Relaxed crystal structures

KGaTi3O8 (P2/m), relaxed in r2SCAN:
{"group": "P2/m", "cell": {"a": 10.069, "b": 2.968, "c": 10.07, "beta": 91.01}, "sites": [["K", "1b", 0, 0.5, 0], ["K", "1g", 0.5, 0, 0.5], ["Ga", "2m", 0.3513, 0, 0.1678], ["Ti", "2m", 0.8331, 0, 0.3492], ["Ti", "2n", 0.8443, 0.5, 0.6705], ["Ti", "2n", 0.3363, 0.5, 0.8589], ["O", "2m", 0.1476, 0, 0.2041], ["O", "2m", 0.7973, 0, 0.1547], ["O", "2n", 0.6552, 0.5, 0.7003], ["O", "2n", 0.2952, 0.5, 0.6556], ["O", "2m", 0.5431, 0, 0.1611], ["O", "2m", 0.8322, 0, 0.5405], ["O", "2n", 0.0411, 0.5, 0.6637], ["O", "2n", 0.3304, 0.5, 0.0423]]}

KGa2TiSbO8 (P42/m), relaxed in r2SCAN:
{"group": "P4_2/m", "cell": {"a": 10.074, "c": 6.057}, "sites": [["K", "2a", 0, 0, 0], ["K", "2f", 0.5, 0.5, 0.25], ["Ga", "8k", 0.3484, 0.1652, 0.249], ["Ti", "4j", 0.8542, 0.6671, 0], ["Sb", "4j", 0.3344, 0.8495, 0], ["O", "8k", 0.1484, 0.2009, 0.2527], ["O", "8k", 0.541, 0.1648, 0.2541], ["O", "4j", 0.6609, 0.7073, 0], ["O", "4j", 0.3015, 0.6558, 0], ["O", "4j", 0.0413, 0.6669, 0], ["O", "4j", 0.3379, 0.0414, 0]]}

PbGaSbO4 (P42/m), relaxed in r2SCAN:
{"group": "P4_2/m", "cell": {"a": 8.412, "c": 6.025}, "sites": [["Ga", "4i", 0, 0.5, 0.2484], ["Sb", "4j", 0.1562, 0.1806, 0], ["Pb", "4j", 0.6549, 0.3631, 0], ["O", "8k", 0.1781, 0.3403, 0.2362], ["O", "4j", 0.3946, 0.1198, 0], ["O", "4j", 0.917, 0.3673, 0]]}

RbGa2TiSbO8 (P42/m), relaxed in r2SCAN:
{"group": "P4_2/m", "cell": {"a": 10.129, "c": 6.081}, "sites": [["Rb", "2a", 0, 0, 0], ["Rb", "2f", 0.5, 0.5, 0.25], ["Ga", "8k", 0.3475, 0.1642, 0.2494], ["Ti", "4j", 0.8533, 0.6663, 0], ["Sb", "4j", 0.3361, 0.849, 0], ["O", "8k", 0.1493, 0.2039, 0.2527], ["O", "8k", 0.5398, 0.1654, 0.2538], ["O", "4j", 0.6625, 0.7096, 0], ["O", "4j", 0.2993, 0.6571, 0], ["O", "4j", 0.0404, 0.6676, 0], ["O", "4j", 0.3376, 0.0406, 0]]}

RbZnGaSb2O8 (P42/m), relaxed in r2SCAN:
{"group": "P4_2/m", "cell": {"a": 10.255, "c": 6.216}, "sites": [["Rb", "2e", 0, 0, 0.25], ["Rb", "2b", 0.5, 0.5, 0], ["Ga", "4j", 0.3511, 0.1607, 0], ["Zn", "4j", 0.8461, 0.3527, 0], ["Sb", "8k", 0.8488, 0.671, 0.2505], ["O", "4j", 0.1427, 0.1976, 0], ["O", "4j", 0.7988, 0.1464, 0], ["O", "4j", 0.5438, 0.1752, 0], ["O", "4j", 0.8382, 0.5485, 0], ["O", "8k", 0.6614, 0.7069, 0.2359], ["O", "8k", 0.0369, 0.6607, 0.2634]]}

RbCuGaSb2O8 (P42/m), relaxed in r2SCAN:
{"group": "P4_2/m", "cell": {"a": 10.35, "c": 6.121}, "sites": [["Rb", "2e", 0, 0, 0.25], ["Rb", "2b", 0.5, 0.5, 0], ["Ga", "4j", 0.3541, 0.1575, 0], ["Cu", "4j", 0.8448, 0.3514, 0], ["Sb", "8k", 0.8506, 0.6739, 0.2499], ["O", "4j", 0.1419, 0.1941, 0], ["O", "4j", 0.7975, 0.1312, 0], ["O", "4j", 0.546, 0.1761, 0], ["O", "4j", 0.8284, 0.555, 0], ["O", "8k", 0.6634, 0.7151, 0.2463], ["O", "8k", 0.0378, 0.6544, 0.2554]]}

RbLiGaSbTeO8 (P-4), relaxed in PBEsol:
{"group": "P-4", "cell": {"a": 10.157, "c": 6.207}, "sites": [["Rb", "1a", 0, 0, 0], ["Rb", "1b", 0, 0, 0.5], ["Rb", "2f", 0.5, 0.5, 0.2495], ["Ga", "4h", 0.3483, 0.1577, 0.7519], ["Li", "4h", 0.848, 0.3539, 0.7518], ["Sb", "4h", 0.8488, 0.6695, -0.0006], ["Te", "4h", 0.8492, 0.6729, 0.4997], ["O", "4h", 0.1398, 0.1936, 0.7412], ["O", "4h", 0.7986, 0.1453, 0.7427], ["O", "4h", 0.5431, 0.1782, 0.7416], ["O", "4h", 0.8402, 0.5484, 0.7389], ["O", "4h", 0.6619, 0.7051, 0.9798], ["O", "4h", 0.6647, 0.705, 0.5156], ["O", "4h", 0.037, 0.6604, 0.0111], ["O", "4h", 0.0344, 0.6611, 0.4895]]}

RbCuGaSb2O8 (Pm), relaxed in r2SCAN:
{"group": "Pm", "cell": {"a": 10.266, "b": 3.063, "c": 10.472, "beta": 90.16}, "sites": [["Rb", "1b", 0, 0.5, 0], ["Rb", "1a", 0.5013, 0, 0.4604], ["Cu", "1a", 0.3374, 0, 0.1475], ["Cu", "1a", 0.8398, 0, 0.3475], ["Ga", "1a", 0.639, 0, 0.8381], ["Ga", "1a", 0.1542, 0, 0.6394], ["Sb", "1b", 0.8407, 0.5, 0.6708], ["Sb", "1b", 0.3207, 0.5, 0.8436], ["Sb", "1b", 0.1388, 0.5, 0.3276], ["Sb", "1b", 0.6711, 0.5, 0.1399], ["O", "1a", 0.1118, 0, 0.2073], ["O", "1a", 0.5478, 0, 0.1619], ["O", "1a", 0.7965, 0, 0.112], ["O", "1a", 0.8165, 0, 0.5554], ["O", "1a", 0.8458, 0, 0.8025], ["O", "1a", 0.4463, 0, 0.8224], ["O", "1a", 0.1898, 0, 0.8397], ["O", "1a", 0.1739, 0, 0.4556], ["O", "1b", 0.6511, 0.5, 0.7118], ["O", "1b", 0.2827, 0.5, 0.6567], ["O", "1b", 0.3233, 0.5, 0.2768], ["O", "1b", 0.7126, 0.5, 0.3232], ["O", "1b", 0.0329, 0.5, 0.659], ["O", "1b", 0.3221, 0.5, 0.0265], ["O", "1b", 0.9565, 0.5, 0.3678], ["O", "1b", 0.6417, 0.5, 0.9513]]}

Cs2BaZn4Ga4Sb8O32 (P-4), relaxed in PBEsol:
{"group": "P-4", "cell": {"a": 10.281, "c": 6.221}, "sites": [["Ba", "1a", 0, 0, 0], ["Cs", "2f", 0.5, 0.5, 0.2503], ["Ga", "4h", 0.3528, 0.1584, 0.7511], ["Zn", "4h", 0.847, 0.3548, 0.75], ["Sb", "4h", 0.847, 0.6705, 0.0003], ["Sb", "4h", 0.8518, 0.6794, 0.4994], ["O", "4h", 0.1401, 0.1929, 0.7571], ["O", "4h", 0.8036, 0.1434, 0.7571], ["O", "4h", 0.5465, 0.1767, 0.7476], ["O", "4h", 0.8357, 0.5512, 0.7466], ["O", "4h", 0.6594, 0.7098, 0.987], ["O", "4h", 0.6639, 0.7126, 0.5125], ["O", "4h", 0.0366, 0.6601, 0.0114], ["O", "4h", 0.0379, 0.6587, 0.4877]]}

Cs2BaZn4Ga4Sb8O32 (P-4), relaxed in r2SCAN:
{"group": "P-4", "cell": {"a": 10.292, "c": 6.203}, "sites": [["Ba", "1a", 0, 0, 0], ["Cs", "2f", 0.5, 0.5, 0.2503], ["Ga", "4h", 0.3543, 0.1583, 0.7508], ["Zn", "4h", 0.8476, 0.3553, 0.7498], ["Sb", "4h", 0.8475, 0.6707, 0.0002], ["Sb", "4h", 0.852, 0.6793, 0.4996], ["O", "4h", 0.1388, 0.1946, 0.7565], ["O", "4h", 0.8021, 0.1435, 0.7566], ["O", "4h", 0.5472, 0.1762, 0.7479], ["O", "4h", 0.8362, 0.5519, 0.7468], ["O", "4h", 0.6613, 0.7108, 0.9861], ["O", "4h", 0.6654, 0.7134, 0.5134], ["O", "4h", 0.0358, 0.6591, 0.0129], ["O", "4h", 0.0369, 0.6578, 0.4862]]}

Cs2BaZn4Ga4Sb8O32 (P2), relaxed in r2SCAN:
{"group": "P2", "cell": {"a": 10.245, "b": 6.25, "c": 10.193, "beta": 90.02}, "sites": [["Cs", "1a", 0, 0.0027, 0], ["Cs", "1d", 0.5, 0.2515, 0.5], ["Ba", "1d", 0.5, 0.7512, 0.5], ["Ga", "2e", 0.3497, 0.7498, 0.1608], ["Ga", "2e", 0.1597, 0.2502, 0.6509], ["Zn", "2e", 0.8522, 0.7493, 0.3481], ["Zn", "2e", 0.3532, 0.2508, 0.1519], ["Sb", "2e", 0.8455, -0.0001, 0.6666], ["Sb", "2e", 0.6676, -0.0009, 0.1531], ["Sb", "2e", 0.8475, 0.4993, 0.6708], ["Sb", "2e", 0.6717, 0.5012, 0.1511], ["O", "2e", 0.1504, 0.751, 0.2015], ["O", "2e", 0.2019, 0.2489, 0.8505], ["O", "2e", 0.7945, 0.7519, 0.1491], ["O", "2e", 0.1573, 0.2478, 0.2061], ["O", "2e", 0.5418, 0.7494, 0.1796], ["O", "2e", 0.1753, 0.2505, 0.4594], ["O", "2e", 0.838, 0.7485, 0.5446], ["O", "2e", 0.547, 0.2513, 0.1637], ["O", "2e", 0.6557, 0.9793, 0.6974], ["O", "2e", 0.7029, 0.0101, 0.3429], ["O", "2e", 0.6572, 0.5193, 0.6988], ["O", "2e", 0.7039, 0.4903, 0.3414], ["O", "2e", 0.0348, 0.0143, 0.6618], ["O", "2e", 0.6575, 0.9867, 0.963], ["O", "2e", 0.0355, 0.4849, 0.6604], ["O", "2e", 0.6561, 0.514, 0.9625]]}

Cs2BaZn4Ga4Sb8O32 (P1), relaxed in r2SCAN:
{"group": "P1", "cell": {"a": 10.356, "b": 6.209, "c": 10.251, "alpha": 90.05, "beta": 90.81, "gamma": 89.98}, "sites": [["Cs", "1a", 0.0001, 0.001, -0.0001], ["Cs", "1a", 0.4721, 0.2504, 0.5213], ["Ba", "1a", 0.5567, 0.7494, 0.4668], ["Ga", "1a", 0.352, 0.7497, 0.1636], ["Ga", "1a", 0.6445, 0.7499, 0.8341], ["Ga", "1a", 0.1526, 0.2501, 0.656], ["Ga", "1a", 0.8438, 0.25, 0.3483], ["Zn", "1a", 0.8648, 0.7492, 0.3428], ["Zn", "1a", 0.1499, 0.7493, 0.6526], ["Zn", "1a", 0.3569, 0.2505, 0.1577], ["Zn", "1a", 0.6431, 0.2506, 0.8435], ["Sb", "1a", 0.8431, 0.0003, 0.6663], ["Sb", "1a", 0.158, -0.0003, 0.3343], ["Sb", "1a", 0.6712, 0.0004, 0.1473], ["Sb", "1a", 0.3285, -0.0011, 0.8526], ["Sb", "1a", 0.8451, 0.4993, 0.6702], ["Sb", "1a", 0.156, 0.4988, 0.3304], ["Sb", "1a", 0.6752, 0.5002, 0.1454], ["Sb", "1a", 0.3246, 0.501, 0.8546], ["O", "1a", 0.1523, 0.7506, 0.2029], ["O", "1a", 0.8469, 0.7513, 0.7961], ["O", "1a", 0.2, 0.249, 0.8612], ["O", "1a", 0.8003, 0.249, 0.1442], ["O", "1a", 0.7966, 0.7518, 0.145], ["O", "1a", 0.2036, 0.7517, 0.8591], ["O", "1a", 0.1594, 0.2472, 0.2077], ["O", "1a", 0.8401, 0.2482, 0.7929], ["O", "1a", 0.5468, 0.7496, 0.1802], ["O", "1a", 0.4539, 0.7493, 0.8241], ["O", "1a", 0.1756, 0.2502, 0.4616], ["O", "1a", 0.823, 0.2505, 0.5391], ["O", "1a", 0.83, 0.7488, 0.5409], ["O", "1a", 0.1604, 0.7482, 0.4557], ["O", "1a", 0.5512, 0.2516, 0.1599], ["O", "1a", 0.4494, 0.251, 0.8366], ["O", "1a", 0.6545, 0.9804, 0.6947], ["O", "1a", 0.3463, 0.9802, 0.3033], ["O", "1a", 0.7098, 0.012, 0.3368], ["O", "1a", 0.2836, 0.0121, 0.6659], ["O", "1a", 0.6559, 0.5187, 0.6957], ["O", "1a", 0.3448, 0.5177, 0.3021], ["O", "1a", 0.7109, 0.4893, 0.3355], ["O", "1a", 0.2831, 0.4877, 0.6673], ["O", "1a", 0.0298, 0.0122, 0.662], ["O", "1a", 0.9692, 0.0159, 0.3368], ["O", "1a", 0.6569, 0.9862, 0.9588], ["O", "1a", 0.3463, 0.9871, 0.0414], ["O", "1a", 0.0304, 0.4872, 0.66], ["O", "1a", 0.9687, 0.4827, 0.3384], ["O", "1a", 0.6555, 0.5145, 0.9582], ["O", "1a", 0.3478, 0.5133, 0.0418]]}
